Relaxed structures from a DFT study of the reaction N-H* + Ta(NMe2)5 → N-Ta(NMe2)4* + HNMe2 (first ligand exchange) on β-Si3N4(0001) with 6.0 NH2 and 6.0 NH per nm²

They can include metastable forms and reference structures, such as a clean host or a free molecule. Learned potentials proposed many of the starting structures, and made any amorphous part.

A slab (C8H68N73Si45Ta), relaxed in r2SCAN+rVV10 with the first 60 atoms held:
195
Lattice="13.1581 0 0 -6.5791 11.3953 0 0 0 30" pbc="T T F"
H 10.907 0.976 6
H 6.859 1.361 6
H 1.971 1.461 6
H 4.328 4.775 6
H 0.28 5.159 6
H 8.55 5.26 6
H -2.251 8.573 6
H 6.859 8.958 6
H 1.971 9.058 6
H 4.546 1.866 6.36
H -0.657 2.727 6.36
H 9.269 3.005 6.359
H -2.033 5.664 6.36
H 5.922 6.525 6.36
H 2.689 6.803 6.359
H 4.546 9.463 6.36
H -0.657 10.323 6.36
H -3.89 10.602 6.359
N 8.772 0 7.197
Si 10.487 0.212 7.197
Si 7.731 1.379 7.197
Si 1.52 2.207 7.197
N -0.203 2.392 7.197
N 4.609 2.426 7.197
N 8.752 2.779 7.197
N 2.193 3.798 7.197
Si 3.908 4.011 7.197
Si 1.152 5.177 7.197
Si 8.099 6.006 7.197
N -1.97 6.225 7.197
N 6.376 6.191 7.197
N 2.173 6.577 7.197
N -4.386 7.597 7.197
Si -2.672 7.809 7.197
Si 7.731 8.975 7.197
Si 1.52 9.804 7.197
N -0.203 9.989 7.197
N 4.609 10.023 7.197
N -4.406 10.375 7.197
N 4.386 0 8.649
N 10.985 1.02 8.649
N 1.97 1.372 8.649
N 6.783 1.406 8.649
Si 5.059 1.591 8.649
Si -1.152 2.42 8.649
Si 9.251 3.586 8.649
N -2.193 3.799 8.649
N 4.406 4.818 8.649
N 0.203 5.205 8.649
N 8.549 5.171 8.649
Si -1.52 5.389 8.649
Si 5.427 6.218 8.649
Si 2.672 7.384 8.649
N 4.386 7.597 8.649
N -2.173 8.617 8.649
N 1.97 8.969 8.649
N 6.782 9.003 8.649
Si 5.059 9.188 8.649
Si -1.152 10.017 8.649
Si -3.908 11.183 8.649
Si 10.491 0.199 10.1
Si 7.74 1.389 10.1
Si 1.505 2.209 10.101
N -0.219 2.39 10.094
N 4.617 2.415 10.092
N 8.762 2.79 10.092
N 2.193 3.8 10.128
Si 3.913 3.999 10.1
Si 1.16 5.191 10.1
Si 8.084 6.006 10.102
N -1.964 6.211 10.092
N 6.358 6.191 10.097
N 2.18 6.597 10.101
N 8.771 7.597 10.13
Si -2.666 7.796 10.099
Si 7.738 8.987 10.1
Si 1.507 9.8 10.115
N -0.218 9.984 10.094
N 4.613 10.005 10.098
N -4.4 10.389 10.093
N 2.192 11.392 10.131
Si -1.168 10.006 11.55
Si -3.91 11.203 11.55
N 4.386 0.002 11.637
N 10.989 0.997 11.552
N 1.951 1.377 11.554
N 6.796 1.425 11.552
Si 5.077 1.587 11.551
Si -1.163 2.403 11.556
Si 9.25 3.602 11.552
N -2.19 3.795 11.641
N 4.407 4.8 11.555
N 0.216 5.221 11.551
N 8.53 5.173 11.555
Si -1.504 5.381 11.55
Si 5.415 6.203 11.559
Si 2.662 7.403 11.569
N -2.169 8.598 11.552
N 1.941 8.975 11.592
N 6.793 9.018 11.555
Si 5.073 9.181 11.559
N 4.383 7.594 11.662
N -0.161 2.41 12.939
N 4.561 2.447 12.932
N 8.763 2.727 12.932
N -2.021 6.245 12.927
N 6.422 6.212 12.941
N -0.174 10.039 12.935
N 4.553 10.049 12.94
N -4.394 10.323 12.93
Si 10.469 0.232 13.018
Si 7.726 1.374 13.014
Si 1.533 2.205 13.02
Si 3.893 4.014 13.012
Si 1.136 5.154 13.017
Si 8.118 6.003 13.02
N 2.171 6.525 12.958
Si -2.684 7.816 13.009
Si 7.733 8.965 13.009
Si 1.515 9.824 13.061
N 8.766 0.004 13.178
N 2.189 3.796 13.175
N 8.769 7.595 13.175
H 4.154 1.814 13.621
H 9.516 2.676 13.618
H -0.507 3.074 13.632
H -2.423 5.613 13.617
H 2.944 6.432 13.618
H 6.084 6.887 13.625
H -3.64 10.281 13.615
H -0.526 10.724 13.602
H 4.224 9.424 13.669
H 1.615 7.975 14.349
N 10.883 1.126 14.428
N 6.734 1.323 14.422
N 2.1 1.378 14.429
N 4.327 4.913 14.421
N 0.124 5.082 14.411
N 8.687 5.18 14.427
N -2.235 8.704 14.419
N 6.745 8.921 14.425
H -0.519 5.853 14.532
H 1.783 0.429 14.569
H 11.86 1.306 14.606
H 6.078 2.078 14.559
H 8.389 4.228 14.581
H 5.306 5.107 14.574
H -1.245 8.861 14.551
N 1.847 8.959 14.55
H 6.123 9.701 14.583
H 10.421 0.729 15.238
H 7.254 1.124 15.266
H 2.031 1.918 15.281
H 3.868 4.613 15.27
H 0.647 4.93 15.263
H 8.676 5.721 15.279
H -2.656 8.358 15.27
H 7.259 8.693 15.265
H 4.335 7.611 15.368
H -0.835 10.661 15.647
C 4.55 7.556 16.435
Ta 1.897 9.126 16.528
H 5.542 7.999 16.603
H 4.629 6.492 16.708
C -0.881 10.648 16.732
H -0.886 6.368 16.763
H 9.3 1.615 16.869
H 11.331 0.544 17.033
H -1.804 10.125 17.031
H 4.89 10.177 16.957
N 2.901 10.9 17.025
H 5.587 0.298 17.065
H 1.046 5.25 17.14
N 0.952 7.362 17.102
H -1.021 8.106 17.065
H 2.617 6.064 17.199
N 3.546 8.229 17.221
H 7.795 0.755 17.251
C -0.475 7.21 17.342
N 0.287 10.037 17.315
C 8.869 0.766 17.421
C 4.313 10.995 17.382
C 1.584 6.127 17.531
H -0.687 6.989 18.401
H 9.039 0.976 18.49
H 4.451 10.987 18.475
H 1.562 6.015 18.627
C 3.842 8.133 18.629
C 0.214 10.067 18.758
H 4.828 8.56 18.859
H 3.852 7.087 18.967
H -0.653 9.5 19.128
H 0.122 11.097 19.134
H 3.1 8.67 19.225
H 1.109 9.632 19.21

A slab (C8H68N73Si45Ta), relaxed in r2SCAN+rVV10 with the first 60 atoms held:
195
Lattice="13.1581 0 0 -6.5791 11.3953 0 0 0 30" pbc="T T F"
H 10.907 0.976 6
H 6.859 1.361 6
H 1.971 1.461 6
H 4.328 4.775 6
H 0.28 5.159 6
H 8.55 5.26 6
H -2.251 8.573 6
H 6.859 8.958 6
H 1.971 9.058 6
H 4.546 1.866 6.36
H -0.657 2.727 6.36
H 9.269 3.005 6.359
H -2.033 5.664 6.36
H 5.922 6.525 6.36
H 2.689 6.803 6.359
H 4.546 9.463 6.36
H -0.657 10.323 6.36
H -3.89 10.602 6.359
N 8.772 0 7.197
Si 10.487 0.212 7.197
Si 7.731 1.379 7.197
Si 1.52 2.207 7.197
N -0.203 2.392 7.197
N 4.609 2.426 7.197
N 8.752 2.779 7.197
N 2.193 3.798 7.197
Si 3.908 4.011 7.197
Si 1.152 5.177 7.197
Si 8.099 6.006 7.197
N -1.97 6.225 7.197
N 6.376 6.191 7.197
N 2.173 6.577 7.197
N -4.386 7.597 7.197
Si -2.672 7.809 7.197
Si 7.731 8.975 7.197
Si 1.52 9.804 7.197
N -0.203 9.989 7.197
N 4.609 10.023 7.197
N -4.406 10.375 7.197
N 4.386 0 8.649
N 10.985 1.02 8.649
N 1.97 1.372 8.649
N 6.783 1.406 8.649
Si 5.059 1.591 8.649
Si -1.152 2.42 8.649
Si 9.251 3.586 8.649
N -2.193 3.799 8.649
N 4.406 4.818 8.649
N 0.203 5.205 8.649
N 8.549 5.171 8.649
Si -1.52 5.389 8.649
Si 5.427 6.218 8.649
Si 2.672 7.384 8.649
N 4.386 7.597 8.649
N -2.173 8.617 8.649
N 1.97 8.969 8.649
N 6.782 9.003 8.649
Si 5.059 9.188 8.649
Si -1.152 10.017 8.649
Si -3.908 11.183 8.649
Si 10.491 0.199 10.099
Si 7.739 1.389 10.1
Si 1.505 2.209 10.101
N -0.219 2.39 10.094
N 4.617 2.414 10.093
N 8.761 2.79 10.092
N 2.192 3.8 10.128
Si 3.913 3.998 10.099
Si 1.16 5.191 10.1
Si 8.084 6.006 10.102
N -1.963 6.211 10.092
N 6.358 6.191 10.096
N 2.18 6.597 10.101
N -4.387 7.597 10.131
Si -2.666 7.796 10.1
Si 7.738 8.987 10.1
Si 1.507 9.8 10.116
N -0.218 9.983 10.095
N 4.612 10.005 10.097
N -4.399 10.389 10.092
N 2.192 11.391 10.132
Si -3.908 11.202 11.549
N 4.388 0.001 11.638
N 10.989 0.998 11.551
N 1.952 1.377 11.554
N 6.796 1.424 11.553
Si 5.078 1.586 11.551
Si -1.164 2.404 11.555
Si 9.25 3.602 11.552
N -2.19 3.796 11.64
N 4.408 4.799 11.555
N 0.215 5.221 11.551
N 8.528 5.173 11.555
Si -1.505 5.382 11.551
Si 5.413 6.204 11.558
Si 2.661 7.403 11.568
N -2.168 8.597 11.554
N 1.941 8.974 11.592
N 6.793 9.019 11.554
Si 5.073 9.182 11.558
Si -1.166 10.003 11.553
N 4.382 7.595 11.66
N -0.162 2.412 12.937
N 4.56 2.445 12.933
N 8.765 2.725 12.931
N -2.025 6.244 12.929
N 6.418 6.217 12.94
N -0.171 10.034 12.94
N 4.555 10.051 12.94
N -4.391 10.323 12.928
Si 10.47 0.233 13.016
Si 7.727 1.373 13.014
Si 1.532 2.204 13.019
Si 3.893 4.013 13.012
Si 1.136 5.153 13.016
Si 8.114 6.004 13.02
N 2.173 6.522 12.956
Si -2.687 7.816 13.012
Si 7.734 8.967 13.007
Si 1.52 9.821 13.065
N 8.767 0.003 13.18
N 2.189 3.795 13.175
N 8.766 7.595 13.176
H 4.153 1.814 13.622
H 9.52 2.673 13.615
H -0.507 3.078 13.629
H -2.427 5.613 13.621
H 2.948 6.427 13.614
H 6.082 6.895 13.622
H -3.637 10.278 13.614
H -0.524 10.722 13.604
H 4.225 9.426 13.669
H 1.642 7.965 14.338
N 10.883 1.131 14.424
N 6.737 1.33 14.424
N 2.093 1.376 14.43
N 4.331 4.911 14.419
N 0.122 5.081 14.409
N 8.669 5.174 14.429
N -2.243 8.708 14.421
N 6.748 8.931 14.423
H -0.522 5.852 14.526
N 1.872 8.949 14.546
H 1.781 0.424 14.559
H 11.86 1.312 14.602
H 6.077 2.084 14.555
H 8.375 4.216 14.559
H 5.31 5.106 14.571
H -1.255 8.875 14.554
H 6.127 9.714 14.578
H 10.421 0.734 15.235
H 7.26 1.147 15.27
H 1.995 1.911 15.283
H 3.868 4.621 15.269
H 0.645 4.936 15.262
H 8.605 5.702 15.288
H -2.665 8.362 15.272
H 7.266 8.712 15.263
H 4.394 7.523 15.377
H -0.714 10.668 15.668
C 4.624 7.51 16.441
Ta 1.961 9.081 16.527
H 5.616 7.962 16.58
C -0.796 10.604 16.749
H -0.756 6.239 16.774
H 4.714 6.456 16.754
H 9.288 1.581 16.893
H 4.942 10.191 16.894
H 11.348 0.553 17.003
H -0.935 7.987 16.981
H -1.737 10.084 16.993
N 2.94 10.869 17.022
H 5.678 0.239 17.128
H 1.218 5.181 17.115
N 1.054 7.291 17.088
N 3.632 8.216 17.211
H 7.813 0.684 17.302
H 2.751 6.049 17.272
C -0.374 7.118 17.312
N 0.339 9.941 17.338
C 4.358 10.989 17.347
C 8.89 0.716 17.447
C 1.7 6.075 17.542
H -0.596 6.947 18.378
H 4.522 10.967 18.435
H 9.08 0.921 18.513
H 1.619 5.952 18.635
C 3.936 8.172 18.62
H 4.952 8.542 18.82
C 0.234 9.916 18.779
H 3.879 7.147 19.017
H -0.704 9.441 19.101
H 3.242 8.793 19.192
H 1.055 9.35 19.226
H 0.253 10.931 19.203

A slab (C8H68N73Si45Ta), relaxed in r2SCAN+rVV10 with the first 60 atoms held:
195
Lattice="13.1581 0 0 -6.5791 11.3953 0 0 0 30" pbc="T T F"
H 10.907 0.976 6
H 6.859 1.361 6
H 1.971 1.461 6
H 4.328 4.775 6
H 0.28 5.159 6
H 8.55 5.26 6
H -2.251 8.573 6
H 6.859 8.958 6
H 1.971 9.058 6
H 4.546 1.866 6.36
H -0.657 2.727 6.36
H 9.269 3.005 6.359
H -2.033 5.664 6.36
H 5.922 6.525 6.36
H 2.689 6.803 6.359
H 4.546 9.463 6.36
H -0.657 10.323 6.36
H -3.89 10.602 6.359
N 8.772 0 7.197
Si 10.487 0.212 7.197
Si 7.731 1.379 7.197
Si 1.52 2.207 7.197
N -0.203 2.392 7.197
N 4.609 2.426 7.197
N 8.752 2.779 7.197
N 2.193 3.798 7.197
Si 3.908 4.011 7.197
Si 1.152 5.177 7.197
Si 8.099 6.006 7.197
N -1.97 6.225 7.197
N 6.376 6.191 7.197
N 2.173 6.577 7.197
N -4.386 7.597 7.197
Si -2.672 7.809 7.197
Si 7.731 8.975 7.197
Si 1.52 9.804 7.197
N -0.203 9.989 7.197
N 4.609 10.023 7.197
N -4.406 10.375 7.197
N 4.386 0 8.649
N 10.985 1.02 8.649
N 1.97 1.372 8.649
N 6.783 1.406 8.649
Si 5.059 1.591 8.649
Si -1.152 2.42 8.649
Si 9.251 3.586 8.649
N -2.193 3.799 8.649
N 4.406 4.818 8.649
N 0.203 5.205 8.649
N 8.549 5.171 8.649
Si -1.52 5.389 8.649
Si 5.427 6.218 8.649
Si 2.672 7.384 8.649
N 4.386 7.597 8.649
N -2.173 8.617 8.649
N 1.97 8.969 8.649
N 6.782 9.003 8.649
Si 5.059 9.188 8.649
Si -1.152 10.017 8.649
Si -3.908 11.183 8.649
Si 10.491 0.199 10.1
Si 7.74 1.389 10.1
Si 1.505 2.209 10.101
N -0.219 2.39 10.095
N 4.616 2.415 10.092
N 8.762 2.79 10.092
N 2.192 3.8 10.127
Si 3.913 3.999 10.099
Si 1.16 5.191 10.1
Si 8.084 6.006 10.102
N -1.963 6.211 10.092
N 6.358 6.191 10.097
N 2.18 6.597 10.101
N 8.771 7.597 10.129
Si -2.666 7.796 10.099
Si 7.738 8.987 10.1
Si 1.507 9.8 10.116
N -0.218 9.984 10.094
N 4.612 10.005 10.097
N -4.4 10.389 10.093
N 2.192 11.391 10.131
Si -3.91 11.203 11.55
N 4.386 0.002 11.637
N 10.988 0.997 11.552
N 1.952 1.378 11.554
N 6.796 1.424 11.551
Si 5.077 1.587 11.55
Si -1.163 2.402 11.557
Si 9.25 3.602 11.552
N -2.19 3.795 11.642
N 4.407 4.8 11.555
N 0.216 5.221 11.551
N 8.53 5.173 11.554
Si -1.504 5.381 11.551
Si 5.414 6.203 11.559
Si 2.661 7.403 11.569
N -2.168 8.598 11.551
N 1.94 8.975 11.593
N 6.793 9.018 11.554
Si 5.072 9.181 11.559
Si -1.168 10.006 11.55
N 4.383 7.595 11.662
N -0.161 2.408 12.94
N 4.562 2.447 12.932
N 8.762 2.727 12.932
N -2.022 6.246 12.928
N 6.421 6.211 12.942
N -0.175 10.038 12.937
N 4.554 10.05 12.941
N -4.395 10.323 12.929
Si 10.468 0.232 13.018
Si 7.725 1.374 13.013
Si 1.534 2.205 13.02
Si 3.893 4.015 13.012
Si 1.137 5.154 13.016
Si 8.118 6.003 13.019
N 2.172 6.524 12.958
Si -2.685 7.816 13.008
Si 7.733 8.965 13.008
Si 1.515 9.823 13.063
N 8.765 0.004 13.178
N 2.19 3.796 13.175
N 8.768 7.595 13.174
H 4.154 1.814 13.619
H 9.516 2.675 13.618
H -0.507 3.071 13.633
H -2.427 5.614 13.617
H 2.946 6.43 13.617
H 6.084 6.887 13.626
H -3.643 10.282 13.616
H -0.527 10.724 13.602
H 4.226 9.423 13.669
H 1.628 7.972 14.347
N 10.879 1.128 14.428
N 6.733 1.326 14.421
N 2.106 1.378 14.427
N 4.326 4.913 14.421
N 0.123 5.082 14.41
N 8.688 5.18 14.426
N -2.241 8.707 14.418
N 6.747 8.918 14.425
H -0.522 5.851 14.525
H 1.785 0.432 14.575
H 11.855 1.306 14.613
H 6.075 2.082 14.551
H 8.39 4.229 14.581
H 5.305 5.106 14.578
H -1.253 8.868 14.555
N 1.852 8.958 14.551
H 6.125 9.699 14.586
H 10.408 0.739 15.237
H 7.253 1.14 15.268
H 2.059 1.921 15.278
H 3.862 4.617 15.269
H 0.646 4.938 15.264
H 8.676 5.723 15.277
H -2.667 8.36 15.266
H 7.266 8.694 15.263
H 4.309 7.557 15.387
H -0.8 10.683 15.649
C 4.546 7.539 16.451
Ta 1.902 9.116 16.53
H 5.547 7.975 16.582
C -0.875 10.633 16.731
H -0.819 6.28 16.752
H 4.618 6.484 16.76
H 9.215 1.616 16.884
H 4.876 10.239 16.926
H 11.269 0.601 17.043
H -0.999 8.028 16.97
H -1.809 10.107 16.988
N 2.869 10.907 17.037
H 5.591 0.272 17.097
H 1.153 5.221 17.134
N 0.988 7.33 17.093
N 3.569 8.259 17.229
H 7.739 0.722 17.297
H 2.684 6.09 17.299
C -0.441 7.156 17.301
N 0.27 9.984 17.319
C 8.814 0.757 17.446
C 4.283 11.032 17.377
C 1.631 6.117 17.561
H -0.676 6.978 18.363
H 9.002 0.974 18.51
H 4.437 11.005 18.467
C 3.882 8.214 18.636
H 1.54 6.002 18.654
H 4.905 8.57 18.826
C 0.173 9.973 18.761
H 3.814 7.191 19.035
H -0.75 9.478 19.095
H 3.202 8.847 19.21
H 1.012 9.433 19.209
H 0.171 10.992 19.175

A slab (C8H68N73Si45Ta), relaxed in r2SCAN+rVV10 with the first 60 atoms held:
195
Lattice="13.1581 0 0 -6.5791 11.3953 0 0 0 30" pbc="T T F"
H 10.907 0.976 6
H 6.859 1.361 6
H 1.971 1.461 6
H 4.328 4.775 6
H 0.28 5.159 6
H 8.55 5.26 6
H -2.251 8.573 6
H 6.859 8.958 6
H 1.971 9.058 6
H 4.546 1.866 6.36
H -0.657 2.727 6.36
H 9.268 3.005 6.359
H -2.033 5.664 6.36
H 5.922 6.525 6.36
H 2.69 6.803 6.359
H 4.546 9.463 6.36
H -0.657 10.323 6.36
H -3.89 10.602 6.359
N 8.772 0 7.197
Si 10.487 0.212 7.197
Si 7.731 1.378 7.197
Si 1.52 2.207 7.197
N -0.203 2.392 7.197
N 4.609 2.426 7.197
N 8.752 2.779 7.197
N 2.193 3.798 7.197
Si 3.908 4.011 7.197
Si 1.152 5.177 7.197
Si 8.099 6.006 7.197
N -1.97 6.225 7.197
N 6.376 6.19 7.197
N 2.173 6.577 7.197
N -4.386 7.597 7.197
Si -2.672 7.809 7.197
Si 7.731 8.975 7.197
Si 1.52 9.804 7.197
N -0.203 9.989 7.197
N 4.609 10.023 7.197
N -4.406 10.375 7.197
N 4.386 0 8.649
N 10.985 1.02 8.649
N 1.97 1.372 8.649
N 6.782 1.406 8.649
Si 5.059 1.591 8.649
Si -1.152 2.42 8.649
Si 9.251 3.586 8.649
N -2.193 3.798 8.649
N 4.406 4.818 8.649
N 0.203 5.205 8.649
N 8.549 5.171 8.649
Si -1.52 5.39 8.649
Si 5.427 6.218 8.649
Si 2.672 7.384 8.649
N 4.386 7.597 8.649
N -2.173 8.617 8.649
N 1.97 8.969 8.649
N 6.782 9.003 8.649
Si 5.059 9.188 8.649
Si -1.152 10.017 8.649
Si -3.908 11.183 8.649
N 8.776 0.001 10.132
Si 10.496 0.204 10.116
Si 7.74 1.389 10.1
Si 1.503 2.207 10.101
N -0.224 2.388 10.101
N 4.618 2.414 10.095
N 8.766 2.79 10.098
N 2.192 3.797 10.128
Si 3.913 3.997 10.101
Si 1.16 5.188 10.1
Si 8.085 6.006 10.1
N -1.962 6.209 10.097
N 6.361 6.189 10.093
N 2.18 6.589 10.093
N -4.386 7.596 10.131
Si -2.664 7.796 10.102
Si 7.739 8.987 10.1
Si 1.506 9.807 10.1
N -0.218 9.991 10.092
N 4.62 10.013 10.095
N -4.397 10.388 10.092
Si 5.411 6.207 11.55
N 4.387 0.004 11.641
N 10.994 0.992 11.593
N 1.949 1.375 11.552
N 6.8 1.421 11.552
Si 5.08 1.589 11.556
Si -1.163 2.402 11.569
Si 9.249 3.601 11.559
N 4.41 4.8 11.554
N 0.219 5.216 11.555
N 8.53 5.172 11.554
Si -1.5 5.385 11.559
Si 2.666 7.403 11.551
N 4.384 7.597 11.638
N -2.165 8.598 11.555
N 1.947 8.972 11.552
N 6.797 9.017 11.553
Si 5.077 9.181 11.552
Si -1.165 10.008 11.552
Si -3.909 11.2 11.551
N -2.19 3.796 11.661
N 4.573 2.454 12.939
N 8.755 2.718 12.94
N 6.414 6.228 12.929
N -2.013 6.251 12.941
N 2.18 6.525 12.933
N -0.164 10.025 12.932
N 4.553 10.026 12.939
N -4.397 10.319 12.929
Si 7.722 1.353 13.017
Si 1.547 2.206 13.017
N -0.157 2.417 12.958
Si 3.904 4.024 13.02
Si 1.156 5.163 13.013
Si 8.105 6.012 13.008
Si -2.678 7.825 13.02
Si 7.732 8.959 13.01
Si 1.526 9.803 13.014
Si 10.471 0.201 13.064
N 2.197 3.797 13.176
N -4.382 7.593 13.176
N 2.192 11.388 13.179
H 4.171 1.822 13.631
H -0.462 3.135 13.617
H -2.43 5.62 13.624
H 2.931 6.488 13.621
H 6.075 6.901 13.615
H 4.134 9.377 13.603
H -3.647 10.285 13.619
H -0.497 10.703 13.617
H 9.46 2.749 13.671
H 12.016 1.224 14.352
N 6.74 1.261 14.426
N 2.118 1.364 14.41
N 4.336 4.929 14.429
N 0.161 5.091 14.42
N 8.634 5.179 14.425
N -2.244 8.726 14.428
N 6.738 8.9 14.419
N 2.062 8.968 14.423
H 1.775 0.42 14.527
N 11.048 0.931 14.552
H 6.097 2.018 14.609
H 8.265 4.252 14.587
H 5.317 5.129 14.568
H -0.497 5.841 14.576
H 1.737 8.021 14.557
H -1.269 8.946 14.569
H 6.102 9.674 14.552
H 7.314 1.054 15.235
H 1.989 1.889 15.264
H 3.905 4.597 15.281
H 0.645 4.834 15.269
H 8.571 5.742 15.263
H -2.687 8.423 15.284
H 7.249 8.707 15.27
H 1.967 9.515 15.269
H -2.122 3.789 15.382
H 4.305 9.196 15.65
C -2.228 4.002 16.445
Ta 10.876 0.917 16.531
H 10.056 4.654 16.575
C 4.377 9.154 16.732
H -5.056 11.366 16.75
H -1.348 4.588 16.759
H 8.425 2.941 16.92
H 0.548 11.013 16.89
N 8.838 0.867 17.03
H 6.989 1.91 17.016
H 5.299 8.611 16.996
H 6.68 10.341 16.988
N -0.283 1.017 17.105
H 1.456 2.223 17.123
H 3.537 8.535 17.09
N 10.786 2.795 17.22
H -0.063 3.104 17.332
H 2.06 10.178 17.294
N 4.351 10.467 17.325
C -5.997 11.26 17.309
C 8.024 2.032 17.363
C 1.495 11.094 17.445
C 0.45 2.178 17.571
H -5.714 11.152 18.369
H 7.959 2.176 18.453
H 1.222 11.15 18.512
C 10.661 3.089 18.627
H 0.618 2.144 18.66
H 9.839 3.795 18.813
C 4.403 10.384 18.766
H -1.579 3.541 19.031
H 5.312 9.864 19.103
H 10.451 2.183 19.2
H 3.539 9.835 19.17
H 4.408 11.378 19.222

A slab (C8H68N73Si45Ta), relaxed in r2SCAN+rVV10 with the first 60 atoms held:
195
Lattice="13.1581 0 0 -6.5791 11.3953 0 0 0 30" pbc="T T F"
H 10.907 0.976 6
H 6.859 1.361 6
H 1.971 1.461 6
H 4.328 4.775 6
H 0.28 5.159 6
H 8.55 5.26 6
H -2.251 8.573 6
H 6.859 8.958 6
H 1.971 9.058 6
H 4.546 1.866 6.36
H -0.657 2.727 6.36
H 9.269 3.005 6.359
H -2.033 5.664 6.36
H 5.922 6.525 6.36
H 2.689 6.803 6.359
H 4.546 9.463 6.36
H -0.657 10.323 6.36
H -3.89 10.602 6.359
N 8.772 0 7.197
Si 10.487 0.212 7.197
Si 7.731 1.379 7.197
Si 1.52 2.207 7.197
N -0.203 2.392 7.197
N 4.609 2.426 7.197
N 8.752 2.779 7.197
N 2.193 3.798 7.197
Si 3.908 4.011 7.197
Si 1.152 5.177 7.197
Si 8.099 6.006 7.197
N -1.97 6.225 7.197
N 6.376 6.191 7.197
N 2.173 6.577 7.197
N -4.386 7.597 7.197
Si -2.672 7.809 7.197
Si 7.731 8.975 7.197
Si 1.52 9.804 7.197
N -0.203 9.989 7.197
N 4.609 10.023 7.197
N -4.406 10.375 7.197
N 4.386 0 8.649
N 10.985 1.02 8.649
N 1.97 1.372 8.649
N 6.783 1.406 8.649
Si 5.059 1.591 8.649
Si -1.152 2.42 8.649
Si 9.251 3.586 8.649
N -2.193 3.799 8.649
N 4.406 4.818 8.649
N 0.203 5.205 8.649
N 8.549 5.171 8.649
Si -1.52 5.389 8.649
Si 5.427 6.218 8.649
Si 2.672 7.384 8.649
N 4.386 7.597 8.649
N -2.173 8.617 8.649
N 1.97 8.969 8.649
N 6.782 9.003 8.649
Si 5.059 9.188 8.649
Si -1.152 10.017 8.649
Si -3.908 11.183 8.649
Si 10.491 0.199 10.1
Si 7.74 1.389 10.1
Si 1.505 2.209 10.101
N -0.219 2.389 10.095
N 4.617 2.414 10.092
N 8.762 2.79 10.092
N 2.192 3.8 10.128
Si 3.913 3.998 10.099
Si 1.16 5.191 10.101
Si 8.084 6.006 10.102
N -1.963 6.211 10.092
N 6.358 6.191 10.096
N 2.18 6.597 10.101
N -4.387 7.597 10.129
Si -2.666 7.796 10.099
Si 7.738 8.987 10.1
Si 1.507 9.8 10.116
N -0.218 9.984 10.095
N 4.612 10.006 10.097
N -4.399 10.389 10.092
N 2.192 11.391 10.132
Si -3.909 11.203 11.549
N 4.387 0.002 11.637
N 10.988 0.997 11.553
N 1.952 1.378 11.553
N 6.796 1.424 11.552
Si 5.078 1.587 11.551
Si -1.163 2.402 11.557
Si 9.25 3.601 11.553
N -2.19 3.795 11.642
N 4.408 4.8 11.554
N 0.216 5.221 11.552
N 8.529 5.172 11.555
Si -1.504 5.381 11.551
Si 5.414 6.204 11.558
Si 2.661 7.403 11.569
N -2.168 8.597 11.552
N 1.94 8.974 11.594
N 6.793 9.019 11.553
Si 5.073 9.182 11.558
Si -1.167 10.005 11.551
N 4.383 7.595 11.66
N -0.16 2.408 12.94
N 4.562 2.447 12.932
N 8.763 2.726 12.932
N -2.023 6.245 12.928
N 6.42 6.214 12.94
N -0.175 10.037 12.938
N 4.555 10.049 12.94
N -4.394 10.324 12.929
Si 10.468 0.231 13.019
Si 7.725 1.372 13.014
Si 1.534 2.205 13.019
Si 3.894 4.015 13.012
Si 1.137 5.154 13.016
Si 8.116 6.004 13.019
N 2.173 6.523 12.957
Si -2.686 7.816 13.009
Si 7.734 8.966 13.006
Si 1.515 9.821 13.066
N 8.765 0.003 13.18
N 2.19 3.796 13.174
N 8.768 7.595 13.173
H 4.152 1.815 13.619
H 9.517 2.673 13.617
H -0.506 3.071 13.633
H -2.428 5.613 13.619
H 2.948 6.428 13.615
H 6.083 6.891 13.623
H -3.641 10.282 13.615
H -0.527 10.724 13.602
H 4.227 9.422 13.668
H 1.633 7.967 14.343
N 10.88 1.127 14.429
N 6.732 1.325 14.422
N 2.107 1.38 14.427
N 4.329 4.914 14.42
N 0.123 5.081 14.41
N 8.677 5.179 14.428
N -2.243 8.707 14.418
N 6.748 8.922 14.423
H -0.522 5.851 14.525
H 1.786 0.435 14.578
H 11.856 1.307 14.613
H 6.072 2.079 14.551
H 8.382 4.224 14.569
H 5.308 5.108 14.574
H -1.255 8.869 14.558
N 1.854 8.953 14.551
H 6.127 9.703 14.583
H 10.409 0.742 15.24
H 7.251 1.139 15.269
H 2.055 1.927 15.276
H 3.866 4.622 15.269
H 0.647 4.939 15.263
H 8.633 5.714 15.284
H -2.672 8.36 15.266
H 7.269 8.698 15.261
H 4.36 7.583 15.388
H -0.772 10.674 15.656
C 4.586 7.557 16.453
Ta 1.912 9.095 16.533
H 5.575 8.013 16.602
C -0.861 10.605 16.737
H -0.786 6.232 16.774
H 4.679 6.5 16.751
H 9.201 1.6 16.908
H 4.878 10.241 16.944
H -0.98 7.98 16.974
H -1.799 10.078 16.973
N 2.864 10.891 17.047
H 5.605 0.238 17.119
H 11.254 0.6 17.058
H 1.191 5.192 17.135
N 1.014 7.3 17.089
N 3.587 8.247 17.229
H 7.725 0.696 17.3
H 2.72 6.071 17.274
C -0.413 7.117 17.31
N 0.275 9.945 17.328
C 4.276 11.029 17.392
C 8.799 0.735 17.459
C 1.67 6.092 17.551
H -0.637 6.948 18.376
H 8.975 0.945 18.527
H 4.426 11.006 18.483
H 1.596 5.98 18.646
C 3.891 8.197 18.638
H 4.9 8.584 18.841
C 0.17 9.922 18.769
H 3.853 7.168 19.025
H -0.759 9.434 19.094
H 3.186 8.8 19.214
H 1.001 9.371 19.218
H 0.174 10.938 19.19
